Relaxed structures: P21/m TaSe3(001) on P63/mmc MoS2(0001)

3 cells of TaSe3(001) on 12 of MoS2(0001), with [100] along [1-210]; the film is strained by +4.3% and −3.6% in the plane and +0.6% along its normal. The learned potential PET-MAD placed the film on the substrate, for up to three pairs of terminations. DFT then relaxed up to 6 Å on each side of the interface, with the rest of the substrate held and the rest of the film rigid, and the same atoms of each slab alone.

The interface (48 Mo, 96 S, 72 Se and 24 Ta atoms), relaxed in r2SCAN+rVV10:
240
Lattice="-4.7622 -8.2483 0 9.5243 -5.4989 0 0 0 57.6" pbc="T T F"
S 1.586 -10.08 7.018
S 4.761 -10.08 7.018
S -3.176 -7.33 7.018
S -0.001 -7.33 7.018
S 3.174 -7.33 7.018
S 6.348 -7.33 7.018
S -1.589 -4.581 7.018
S 1.586 -4.581 7.018
S 4.761 -4.581 7.018
S 7.936 -4.581 7.018
S -0.001 -1.832 7.018
S 3.174 -1.832 7.018
Mo 4.76 -11.914 8.573
Mo -0.002 -9.164 8.573
Mo 3.173 -9.164 8.573
Mo 6.347 -9.164 8.573
Mo -1.59 -6.415 8.573
Mo 1.585 -6.415 8.573
Mo 4.76 -6.415 8.573
Mo 7.935 -6.415 8.573
Mo -0.002 -3.666 8.573
Mo 3.173 -3.666 8.573
Mo 6.347 -3.666 8.573
Mo 1.585 -0.916 8.573
S 1.585 -10.079 10.129
S 4.76 -10.079 10.129
S -3.177 -7.33 10.129
S -0.002 -7.33 10.129
S 3.173 -7.33 10.129
S 6.347 -7.33 10.129
S -1.589 -4.58 10.129
S 1.585 -4.58 10.129
S 4.76 -4.58 10.129
S 7.935 -4.581 10.129
S -0.002 -1.831 10.129
S 3.173 -1.831 10.129
S 4.762 -11.914 13.179
S 0 -9.165 13.179
S 3.175 -9.165 13.179
S 6.349 -9.165 13.179
S -1.587 -6.415 13.179
S 1.587 -6.415 13.179
S 4.762 -6.415 13.179
S 7.937 -6.415 13.179
S 0 -3.666 13.179
S 3.175 -3.666 13.179
S 6.349 -3.666 13.179
S 1.587 -0.917 13.179
Mo 1.587 -10.081 14.735
Mo 4.762 -10.081 14.735
Mo -3.175 -7.332 14.735
Mo 0 -7.332 14.735
Mo 3.175 -7.332 14.735
Mo 6.349 -7.332 14.735
Mo -1.587 -4.582 14.735
Mo 1.587 -4.582 14.735
Mo 4.762 -4.582 14.735
Mo 7.937 -4.582 14.735
Mo 0 -1.833 14.735
Mo 3.175 -1.833 14.735
S 4.762 -11.914 16.29
S 0 -9.165 16.29
S 3.175 -9.165 16.29
S 6.349 -9.165 16.29
S -1.587 -6.415 16.29
S 1.587 -6.415 16.29
S 4.762 -6.415 16.29
S 7.937 -6.415 16.29
S 0 -3.666 16.29
S 3.175 -3.666 16.29
S 6.349 -3.666 16.29
S 1.587 -0.917 16.29
S 1.587 -10.081 19.38
S 4.762 -10.081 19.38
S -3.175 -7.332 19.38
S 0 -7.332 19.38
S 3.175 -7.332 19.38
S 6.349 -7.332 19.38
S -1.587 -4.582 19.38
S 1.587 -4.582 19.38
S 4.762 -4.582 19.38
S 7.937 -4.582 19.38
S 0 -1.833 19.38
S 3.175 -1.833 19.38
Mo 4.762 -11.914 20.936
Mo 0 -9.165 20.936
Mo 3.175 -9.165 20.936
Mo 6.349 -9.165 20.936
Mo -1.587 -6.415 20.936
Mo 1.587 -6.415 20.936
Mo 4.762 -6.415 20.936
Mo 7.937 -6.415 20.936
Mo 0 -3.666 20.936
Mo 3.175 -3.666 20.936
Mo 6.349 -3.666 20.936
Mo 1.587 -0.917 20.936
S 1.587 -10.081 22.492
S 4.762 -10.081 22.492
S -3.175 -7.332 22.492
S 0 -7.332 22.492
S 3.175 -7.332 22.492
S 6.349 -7.332 22.492
S -1.587 -4.582 22.492
S 1.587 -4.582 22.492
S 4.762 -4.582 22.492
S 7.937 -4.582 22.492
S 0 -1.833 22.492
S 3.175 -1.833 22.492
S 3.171 -3.67 25.546
S 1.597 -11.91 25.56
S 4.764 -11.909 25.585
S -3.178 -9.156 25.569
S 0.002 -9.155 25.56
S 3.186 -9.163 25.575
S 6.347 -9.166 25.589
S -1.593 -6.407 25.583
S 1.582 -6.424 25.565
S 4.767 -6.426 25.567
S 7.935 -6.415 25.579
S -0.013 -3.664 25.572
Mo 3.173 -12.827 27.131
Mo 1.587 -10.071 27.113
Mo 4.761 -10.08 27.145
Mo -3.175 -7.329 27.136
Mo -0.005 -7.331 27.127
Mo 3.174 -7.33 27.125
Mo 6.348 -7.331 27.137
Mo -1.589 -4.578 27.142
Mo 1.581 -4.587 27.106
Mo 4.763 -4.584 27.102
Mo 0.004 -1.832 27.128
Mo 3.18 -1.836 27.104
S 3.172 -3.677 28.63
S 1.574 -11.897 28.655
S 4.758 -11.918 28.699
S -3.154 -9.174 28.668
S -0.003 -9.169 28.677
S 3.166 -9.159 28.689
S 6.348 -9.161 28.703
S -1.586 -6.414 28.695
S 1.584 -6.413 28.674
S 4.756 -6.404 28.68
S 7.94 -6.415 28.678
S 0.011 -3.664 28.687
Se 6.563 -4.932 31.604
Se 0.201 -1.245 31.615
Se 3.423 -3.002 31.69
Se 5.009 -7.576 32.287
Se 1.854 -5.718 32.292
Se -1.333 -3.912 32.284
Se 5.258 -10.818 32.539
Se 2.08 -8.984 32.539
Se -1.088 -7.156 32.54
Ta 7.518 -6.908 32.974
Ta 4.359 -5.054 32.982
Ta 1.176 -3.217 32.985
Ta 4.066 -9.214 34.261
Ta 0.897 -7.373 34.26
Ta -2.283 -5.547 34.26
Se 6.408 -5.176 34.625
Se 3.227 -3.343 34.647
Se 0.048 -1.505 34.629
Se 4.742 -11.707 34.905
Se 1.565 -9.869 34.902
Se -1.603 -8.039 34.901
Se 6.568 -8.547 34.979
Se 3.399 -6.71 34.978
Se 0.22 -4.875 34.979
Se 4.15 -9.068 37.035
Se 0.975 -7.234 37.035
Se -2.2 -5.402 37.035
Se 5.978 -5.897 37.103
Se 2.803 -4.064 37.103
Se -0.372 -2.231 37.103
Se 4.335 -12.395 37.473
Se 1.16 -10.562 37.473
Se -2.014 -8.729 37.473
Ta 6.645 -8.403 37.721
Ta 3.47 -6.571 37.721
Ta 0.295 -4.738 37.721
Ta 3.22 -10.669 39.14
Ta 0.045 -8.836 39.14
Ta -3.13 -7.003 39.14
Se 5.503 -6.67 39.418
Se 2.328 -4.837 39.418
Se -0.846 -3.004 39.418
Se 5.74 -9.969 39.712
Se 2.565 -8.136 39.712
Se -0.61 -6.303 39.712
Se 4.015 -12.965 40.26
Se 0.84 -11.132 40.26
Se -2.335 -9.299 40.26
Se 3.413 -10.332 41.912
Se 0.238 -8.499 41.912
Se -2.936 -6.666 41.912
Se 6.451 -5.08 42.456
Se 3.276 -3.247 42.456
Se 0.101 -1.414 42.456
Se 6.691 -8.378 42.749
Se 3.516 -6.545 42.749
Se 0.341 -4.712 42.749
Ta 4.207 -12.625 43.031
Ta 1.032 -10.792 43.031
Ta -2.143 -8.959 43.031
Ta 5.543 -6.641 44.446
Ta 2.368 -4.808 44.446
Ta -0.807 -2.975 44.446
Se 3.089 -10.906 44.705
Se -0.086 -9.073 44.705
Se -3.261 -7.24 44.705
Se 6.211 -9.146 45.061
Se 3.036 -7.313 45.061
Se 8.041 -5.983 45.136
Se -0.139 -5.48 45.061
Se 4.867 -4.15 45.136
Se 1.692 -2.317 45.136
Se 5.605 -6.532 47.19
Se 2.43 -4.699 47.19
Se -0.745 -2.866 47.19
Se 2.676 -11.613 47.295
Se -0.499 -9.78 47.295
Se -3.674 -7.947 47.295
Se 5.771 -9.902 47.578
Se 2.596 -8.069 47.578
Se -0.579 -6.236 47.578
Ta 8.104 -5.87 47.878
Ta 4.929 -4.037 47.878
Ta 1.754 -2.204 47.878
Ta 4.665 -8.156 49.22
Ta 1.49 -6.323 49.22
Ta -1.685 -4.49 49.22
Se 6.96 -4.191 49.578
Se 3.785 -2.358 49.578
Se 0.61 -0.525 49.578
Se 7.179 -7.463 49.871
Se 4.004 -5.63 49.871
Se 0.829 -3.797 49.871
Se 5.669 -10.087 50.643
Se 2.495 -8.254 50.643
Se -0.68 -6.421 50.643

The strained slab of P21/m TaSe3(001) alone (72 Se and 24 Ta atoms), relaxed in r2SCAN+rVV10:
96
Lattice="-4.7622 -8.2483 0 9.5243 -5.4989 0 0 0 33.6" pbc="T T F"
Se 6.486 -5.034 7.189
Se 3.312 -3.201 7.189
Se 0.137 -1.368 7.189
Se 4.973 -7.643 7.992
Se 1.798 -5.809 7.992
Se -1.377 -3.976 7.992
Se 5.227 -10.867 8.272
Se 2.053 -9.034 8.272
Se -1.122 -7.201 8.272
Ta 7.489 -6.952 8.624
Ta 4.314 -5.119 8.623
Ta 1.139 -3.286 8.623
Ta 4.041 -9.252 9.987
Ta 0.866 -7.419 9.987
Ta -2.309 -5.586 9.987
Se 6.375 -5.218 10.278
Se 3.2 -3.385 10.278
Se 0.025 -1.552 10.278
Se 4.715 -11.748 10.62
Se 1.54 -9.915 10.62
Se -1.635 -8.082 10.62
Se 6.547 -8.577 10.682
Se 3.372 -6.745 10.682
Se 0.198 -4.911 10.682
Se 4.135 -9.089 12.74
Se 0.96 -7.256 12.74
Se -2.214 -5.423 12.74
Se 5.963 -5.918 12.808
Se 2.789 -4.085 12.808
Se -0.386 -2.252 12.808
Se 4.321 -12.417 13.178
Se 1.146 -10.584 13.178
Se -2.029 -8.751 13.178
Ta 6.63 -8.425 13.426
Ta 3.455 -6.592 13.426
Ta 0.281 -4.759 13.426
Ta 3.205 -10.69 14.845
Ta 0.03 -8.857 14.845
Ta -3.144 -7.024 14.845
Se 5.488 -6.692 15.123
Se 2.314 -4.859 15.123
Se -0.861 -3.026 15.123
Se 5.725 -9.991 15.417
Se 2.55 -8.158 15.417
Se -0.624 -6.324 15.417
Se 4 -12.986 15.965
Se 0.825 -11.153 15.965
Se -2.35 -9.32 15.965
Se 3.398 -10.353 17.616
Se 0.224 -8.52 17.616
Se -2.951 -6.687 17.616
Se 6.436 -5.101 18.161
Se 3.261 -3.268 18.161
Se 0.086 -1.435 18.161
Se 6.676 -8.399 18.454
Se 3.501 -6.566 18.454
Se 0.326 -4.733 18.454
Ta 4.192 -12.646 18.736
Ta 1.017 -10.813 18.736
Ta -2.158 -8.98 18.736
Ta 5.528 -6.662 20.151
Ta 2.353 -4.829 20.151
Ta -0.822 -2.996 20.151
Se 3.074 -10.927 20.41
Se -0.101 -9.094 20.41
Se -3.275 -7.261 20.41
Se 6.196 -9.167 20.766
Se 3.021 -7.334 20.766
Se 8.027 -6.004 20.84
Se -0.154 -5.501 20.766
Se 4.852 -4.171 20.84
Se 1.677 -2.338 20.84
Se 5.59 -6.553 22.895
Se 2.415 -4.72 22.895
Se -0.76 -2.887 22.895
Se 2.661 -11.634 23
Se -0.514 -9.801 23
Se -3.689 -7.968 23
Se 5.756 -9.923 23.283
Se 2.581 -8.09 23.283
Se -0.593 -6.257 23.283
Ta 8.089 -5.891 23.583
Ta 4.915 -4.059 23.583
Ta 1.74 -2.225 23.583
Ta 4.65 -8.177 24.925
Ta 1.475 -6.344 24.925
Ta -1.699 -4.511 24.925
Se 6.945 -4.213 25.282
Se 3.77 -2.38 25.282
Se 0.595 -0.547 25.282
Se 7.164 -7.484 25.576
Se 3.989 -5.651 25.576
Se 0.814 -3.818 25.576
Se 5.655 -10.108 26.348
Se 2.48 -8.275 26.348
Se -0.695 -6.442 26.348
